Crystal record: Zn2Al2Se3Te2 (P-3m1)

This crystal was built from Mg2Al2Se3Te2 (P-3m1; itself a constructed crystal) by replacing Mg by Zn.

How was it computed?
We optimised the atoms and lattice with plane-wave HSE06+D3 in VASP, keeping the symmetry. For comparison we relaxed it with r2SCAN+D3(BJ) (our DFT code) and LDA+U (our DFT code; an effective U of 7.5 eV on Zn d (orthogonalised atomic orbitals)).

Computing times, on virtual CPUs of a shared AMD EPYC server
Method | k-points | One run
HSE06+D3 (VASP) | 4×4×1 | not given
r2SCAN+D3(BJ) (our DFT code) | 8×8×2 | 46 s on 1 CPU
LDA+U (our DFT code) | 8×8×2 | 63 s on 1 CPU
SCAN (VASP) | 8×8×2 | not given
DD-r2SCANH (VASP) | 4×4×1 | not given
One run is the wall time to compute the 9-atom cell from scratch, at fixed geometry with those k-points, plus any analysis of its bands, orbitals and charges, which differs between methods. One run of DD-r2SCANH (VASP) leaves out the run for its permittivity. Semilocal runs correct the energies, forces and stresses of HSE06+D3 (VASP) for a coarse k-mesh, and a single run's time leaves them out.

A machine-learned potential finds that this structure, once disturbed, distorts and gains at least 32 meV per atom. Spin-orbit coupling is left out of the properties listed below, though the crystal holds Te. HSE06+D3 (VASP): In tests on layered crystals, this functional mostly had a layer's own lattice within 1%, but put the layers 2 to 3% too far apart. The HSE06+D3 k-mesh is coarse, which can put its gap about 0.05 eV off.

Where are the atoms?
The crystal is trigonal (P-3m1). Its primitive cell in POSCAR format:
Zn2Al2Se3Te2
1.0
3.9814 0 0
-1.9907 3.448 0
0 0 16.4265
Zn Al Se Te
2 2 3 2
Direct
0.3333 0.6667 0.093
0.6667 0.3333 0.907
0.3333 0.6667 0.6909
0.6667 0.3333 0.3091
0 0 0
0.3333 0.6667 0.8311
0.6667 0.3333 0.1689
0.3333 0.6667 0.3869
0.6667 0.3333 0.6131

What does the calculation predict?
Property | Method and value
Band gap (eV) | HSE06+D3 gives 1.43, r2SCAN+D3(BJ) gives 1.00, LDA+U gives 0.53
Formation energy (eV/atom) | r2SCAN+D3(BJ) gives −0.614
Volume per atom (Å³) | HSE06+D3 gives 25.06, r2SCAN+D3(BJ) gives 24.84, LDA+U gives 23.88
Harmonic-mean electron mass (m_e) | r2SCAN+D3(BJ) gives 0.315, LDA+U gives 0.274

In HSE06+D3 the gap is indirect. The machine-learned potential PET-OMAD-S+D3(BJ) disagrees on the formation energy, giving −0.417 eV/atom.

What is known of its stability?
At 0 K, HSE06+D3 finds it unstable, with imaginary vibration at the zone centre (down to 90i cm⁻¹).